Relaxed structures from a DFT study of one Pd atom on free-standing monolayer 1T-PtS2 with two S vacancies, one in each face and as close as they can be

They can include metastable forms and reference structures, such as a clean host or a free molecule. Learned potentials proposed many of the starting structures, and made any amorphous part.

A slab (PdPt16S30), relaxed in r2SCAN+rVV10:
47
Lattice="14.0943 0 0 -7.0471 12.206 0 0 0 16" pbc="T T F"
S 0.851 2.462 6.612
S 7.936 2.544 6.647
S 11.446 2.508 6.625
S 4.445 2.568 6.603
S -0.888 5.58 6.582
S 2.644 5.589 6.617
S 6.169 5.605 6.647
S 9.685 5.594 6.634
S -2.661 8.651 6.582
S 0.89 8.653 6.584
S 4.444 8.703 6.646
S 7.893 8.662 6.625
S -4.491 11.715 6.612
S -0.887 11.705 6.617
S 2.71 11.706 6.646
Pt 2.637 1.524 7.816
Pt 0.867 4.544 7.828
Pt -0.884 7.629 7.82
Pt 2.655 7.645 7.844
Pt -2.68 10.688 7.828
Pt 0.899 10.686 7.844
Pt 6.159 1.524 7.881
Pt 9.712 1.52 7.903
Pt 13.21 1.471 7.883
Pt 4.397 4.575 7.881
Pt 7.93 4.58 7.89
Pt 11.459 4.559 7.857
Pt 9.676 7.647 7.857
Pt 6.17 7.654 7.903
Pt 4.459 10.714 7.942
Pt 7.877 10.708 7.883
S 4.361 0.5 9.098
S 7.931 0.498 9.122
S 11.503 0.504 9.147
S -0.869 3.522 9.064
S 2.612 3.53 9.098
S 6.162 3.559 9.132
S 9.702 3.563 9.135
S -2.636 6.618 9.085
S 0.869 6.607 9.072
S 4.394 6.623 9.122
S 7.935 6.623 9.135
S -4.433 9.696 9.065
S -0.893 9.659 9.072
S 2.618 9.651 9.103
S 6.186 9.713 9.147
Pd 0.921 0.534 9.418

A slab (PdPt16S30), relaxed in r2SCAN+rVV10:
47
Lattice="14.0943 0 0 -7.0471 12.206 0 0 0 16" pbc="T T F"
S -5.56 12.134 6.274
S 0.755 2.599 6.932
S 4.502 2.567 6.857
S 7.939 2.538 7.022
S 11.44 2.512 7.044
S 2.683 5.575 6.977
S 6.249 5.644 7.009
S 9.742 5.574 7.038
S 0.939 8.596 7.042
S 4.449 8.696 6.994
S 8.184 8.671 7.012
S -0.895 11.643 7.018
S 2.635 11.704 7.02
S -0.82 5.566 7.058
S -2.493 8.576 7.125
Pt 6.731 11.332 7.47
Pt 2.47 1.377 7.908
Pd -4.966 10.717 7.953
Pt -0.874 1.538 8.241
Pt 6.127 1.5 8.213
Pt 0.94 4.523 8.245
Pt 4.453 4.545 8.183
Pt 6.286 7.728 8.219
Pt 9.699 1.517 8.287
Pt -2.595 4.532 8.285
Pt 7.96 4.576 8.273
Pt 2.723 7.604 8.253
Pt 0.907 10.648 8.269
Pt 4.341 10.68 8.318
Pt -4.265 7.563 8.353
Pt -0.758 7.556 8.357
Pt -2.44 10.566 8.444
S 6.265 9.888 9.243
S 4.259 0.49 9.342
S 2.712 3.362 9.342
S 4.527 6.622 9.432
S 7.896 0.496 9.498
S 11.497 0.51 9.515
S -0.816 3.537 9.526
S 6.17 3.534 9.463
S 9.711 3.549 9.535
S 7.979 6.629 9.517
S 2.614 9.606 9.546
S -2.528 6.516 9.594
S 1.029 6.541 9.573
S -0.7 9.569 9.611
S -4.121 9.514 9.726

A slab (PdPt16S30), relaxed in r2SCAN+rVV10:
47
Lattice="14.0943 0 0 -7.0471 12.206 0 0 0 16" pbc="T T F"
S -5.263 12.168 6.462
S 7.945 8.212 6.576
S 4.421 2.552 6.943
S 0.772 2.674 6.938
S 6.182 5.528 6.944
S 9.735 5.468 6.932
S -2.533 8.584 6.9
S 4.438 8.679 6.931
S -0.881 11.667 6.945
S 7.949 2.487 6.994
S 11.505 2.511 7.046
S -0.847 5.601 7.019
S 2.664 5.596 6.995
S 0.928 8.625 6.981
S 2.72 11.707 6.974
Pd -4.8 10.037 7.067
Pt 7.081 11.317 7.653
Pt 2.515 1.567 7.993
Pt -4.34 7.531 8.118
Pt 6.232 7.632 8.104
Pt -0.816 1.534 8.24
Pt 6.133 1.492 8.198
Pt 7.946 4.527 8.208
Pt 4.422 4.554 8.219
Pt 2.705 7.644 8.22
Pt -2.542 10.578 8.242
Pt 0.931 10.679 8.193
Pt 9.744 1.503 8.256
Pt -2.607 4.55 8.253
Pt 0.9 4.601 8.263
Pt -0.806 7.622 8.272
Pt 4.462 10.672 8.253
S 6.344 9.775 9.195
S 4.233 0.463 9.293
S 7.926 0.494 9.445
S 4.497 6.65 9.438
S 7.97 6.603 9.376
S -4.291 9.55 9.389
S 11.568 0.479 9.475
S 2.655 3.487 9.454
S 6.172 3.524 9.461
S 9.709 3.542 9.497
S -0.843 3.574 9.517
S -2.622 6.61 9.476
S 0.962 6.643 9.538
S -0.753 9.655 9.508
S 2.664 9.67 9.453

A slab (PdPt16S30), relaxed in r2SCAN+rVV10:
47
Lattice="14.0943 0 0 -7.0471 12.206 0 0 0 16" pbc="T T F"
Pd -3.683 10.551 6.152
S -5.161 12.001 6.833
S 4.417 2.535 7.24
S 0.767 2.567 7.206
S -2.626 8.622 7.222
S 7.97 2.528 7.334
S -0.868 5.588 7.29
S 2.648 5.587 7.297
S 6.191 5.592 7.312
S 9.704 5.585 7.321
S 0.93 8.639 7.302
S 4.459 8.693 7.333
S 7.879 8.733 7.299
S -0.809 11.655 7.277
S 2.751 11.694 7.347
S 11.508 2.483 7.366
Pt 2.525 1.519 8.305
Pt 7.711 10.867 8.442
Pt -0.806 1.403 8.54
Pt 6.149 1.498 8.508
Pt 0.876 4.546 8.522
Pt 4.406 4.543 8.528
Pt -0.842 7.618 8.529
Pt 2.688 7.627 8.55
Pt -4.425 7.675 8.491
Pt -2.58 10.619 8.453
Pt 9.754 1.508 8.605
Pt -2.614 4.554 8.554
Pt 7.947 4.568 8.571
Pt 6.195 7.656 8.576
Pt 0.945 10.672 8.552
Pt 4.492 10.698 8.641
S 4.252 0.464 9.579
S -4.497 9.826 9.568
S 2.633 3.447 9.721
S -2.649 6.639 9.747
S 7.93 0.506 9.787
S 11.573 0.484 9.841
S -0.841 3.494 9.757
S 6.16 3.524 9.776
S 9.718 3.559 9.827
S 0.913 6.594 9.799
S 4.433 6.582 9.79
S 7.965 6.637 9.789
S -0.817 9.646 9.825
S 2.676 9.638 9.813
S 6.216 9.705 9.848

A slab (PdPt16S30), relaxed in r2SCAN+rVV10:
47
Lattice="14.0943 0 0 -7.0471 12.206 0 0 0 16" pbc="T T F"
S 0.849 2.454 5.984
S -0.891 5.568 5.982
S 2.64 5.582 6.023
S -2.681 8.645 5.986
S 0.878 8.647 5.987
S -4.511 11.718 5.987
S -0.899 11.707 6.02
S 2.714 11.682 6.041
S 11.517 2.466 6.074
S 4.411 2.554 6.051
S 7.922 2.564 6.067
S 6.164 5.613 6.078
S 9.677 5.581 6.083
S 4.439 8.708 6.058
S 7.884 8.73 6.087
Pt 2.586 1.498 7.19
Pt 0.864 4.528 7.219
Pt -0.896 7.622 7.217
Pt 2.646 7.639 7.247
Pt -2.705 10.691 7.217
Pt 0.886 10.68 7.245
Pt -0.786 1.383 7.273
Pt 6.14 1.522 7.297
Pt 9.729 1.509 7.27
Pt -2.617 4.536 7.272
Pt 4.386 4.568 7.3
Pt 7.924 4.58 7.348
Pt 6.168 7.676 7.321
Pt 9.659 7.662 7.278
Pt 7.835 10.826 7.275
Pt 4.443 10.703 7.377
S 4.324 0.494 8.493
S 7.94 0.506 8.505
S -0.851 3.468 8.468
S 2.591 3.504 8.497
S -2.645 6.61 8.484
S 0.86 6.597 8.468
S 4.391 6.626 8.525
S -4.471 9.738 8.462
S -0.913 9.658 8.466
S 2.61 9.653 8.504
S 11.583 0.492 8.595
S 6.145 3.551 8.567
S 9.742 3.551 8.593
S 7.926 6.639 8.57
S 6.193 9.75 8.57
Pd 10.454 1.89 10.018

A slab (PdPt16S30), relaxed in r2SCAN+rVV10:
47
Lattice="14.0943 0 0 -7.0471 12.206 0 0 0 16" pbc="T T F"
S 1.333 2.675 6.446
Pt -0.886 2.33 6.549
S 10.992 2.663 6.508
S -0.891 5.645 6.695
S 4.52 2.548 6.913
S 9.599 5.636 6.899
S 2.754 5.655 6.852
S -2.679 8.64 6.88
S 0.906 8.655 6.872
S -4.542 11.657 6.932
S 7.868 2.502 6.979
S 6.18 5.603 6.967
S 7.904 8.635 7.013
S 4.467 8.691 7.006
S -0.897 11.692 6.961
S 2.717 11.652 6.954
Pt 0.956 4.582 7.898
Pt 11.398 4.563 7.947
Pt 2.576 1.483 8.043
Pt 9.719 1.504 8.137
Pt -0.879 7.617 8.069
Pt -2.704 10.66 8.148
Pt 4.409 4.555 8.174
Pt 7.914 4.56 8.197
Pt 2.663 7.629 8.151
Pt 9.693 7.605 8.19
Pt 0.895 10.658 8.166
Pt 6.15 1.486 8.255
Pt 6.179 7.639 8.265
Pt 4.434 10.682 8.319
Pt 7.887 10.656 8.279
Pd -0.31 0.756 8.686
S -0.816 3.213 8.65
S 11.589 0.504 9.335
S 2.569 3.525 9.28
S 9.749 3.551 9.338
S -2.58 6.525 9.317
S 0.845 6.53 9.285
S 4.263 0.48 9.409
S 4.385 6.591 9.443
S -0.898 9.63 9.38
S 2.605 9.624 9.428
S -4.426 9.66 9.397
S 7.978 0.459 9.468
S 6.153 3.54 9.467
S 7.95 6.58 9.477
S 6.18 9.678 9.554

A slab (PdPt16S30), relaxed in r2SCAN+rVV10:
47
Lattice="14.0943 0 0 -7.0471 12.206 0 0 0 16" pbc="T T F"
Pd -5.851 10.211 6.159
S 7.905 8.197 6.912
S -0.889 5.591 7.241
S -2.68 8.689 7.167
S 0.884 8.684 7.207
S 4.442 8.739 7.243
S 0.846 2.508 7.295
S 7.968 2.541 7.317
S 4.43 2.604 7.308
S 9.723 5.531 7.267
S 2.644 5.609 7.277
S 6.164 5.558 7.271
S -0.898 11.743 7.254
S 2.719 11.739 7.299
S -4.536 11.811 7.269
S 11.554 2.476 7.386
Pt 9.657 7.643 8.401
Pt -0.898 7.666 8.436
Pt -2.721 10.728 8.425
Pt 6.159 1.547 8.539
Pt 2.621 1.592 8.466
Pt -2.613 4.563 8.539
Pt 0.865 4.58 8.502
Pt 7.942 4.579 8.54
Pt 2.655 7.68 8.469
Pt 6.189 7.68 8.458
Pt 0.887 10.714 8.476
Pt -0.783 1.416 8.604
Pt 9.756 1.526 8.589
Pt 4.394 4.605 8.559
Pt 4.462 10.723 8.594
Pt -6.335 11.059 8.61
S -4.564 9.735 9.572
S 4.339 0.524 9.733
S -2.654 6.677 9.708
S 0.863 6.668 9.709
S 4.422 6.7 9.747
S 7.936 6.651 9.715
S -0.94 9.701 9.667
S 2.63 9.687 9.712
S 6.231 9.745 9.719
S 7.936 0.517 9.764
S 11.547 0.485 9.841
S -0.84 3.534 9.768
S 2.604 3.586 9.796
S 6.17 3.583 9.8
S 9.716 3.578 9.814

A slab (PdPt16S30), relaxed in r2SCAN+rVV10:
47
Lattice="14.0943 0 0 -7.0471 12.206 0 0 0 16" pbc="T T F"
S -2.689 8.636 6.184
S 0.857 8.631 6.199
S 4.424 8.629 6.204
S 7.867 8.681 6.231
S -4.521 11.73 6.158
S -0.908 11.697 6.235
S 0.796 2.47 6.281
S 4.398 2.527 6.287
S 7.969 2.513 6.333
S 2.606 5.514 6.251
S 6.164 5.546 6.29
S 9.682 5.537 6.291
S -0.909 5.563 6.284
S 2.689 11.69 6.268
S 11.593 2.479 6.429
Pt 13.364 1.155 7.393
Pt 2.565 1.492 7.405
Pt 2.633 7.61 7.44
Pt -2.729 10.688 7.409
Pt 7.81 10.798 7.396
Pt 6.141 1.5 7.522
Pt 0.838 4.535 7.541
Pt 4.373 4.534 7.529
Pt -0.915 7.635 7.458
Pt 6.162 7.634 7.497
Pt 9.64 7.651 7.459
Pt 4.406 10.622 7.535
Pt 0.869 10.668 7.46
Pt 9.749 1.487 7.575
Pt 7.925 4.548 7.563
Pt -2.629 4.572 7.598
S -4.526 9.738 8.612
S 11.565 0.403 8.732
S 4.309 0.476 8.7
S 7.926 0.471 8.745
S 4.383 6.605 8.722
S -2.696 6.683 8.731
S 0.863 6.657 8.728
S 2.597 9.61 8.692
S -0.941 9.673 8.682
S 6.182 9.706 8.705
S 2.585 3.475 8.756
S 6.143 3.53 8.792
S 9.707 3.526 8.832
S 7.916 6.623 8.757
S -0.876 4.018 9.088
Pd 12.886 2.005 9.842
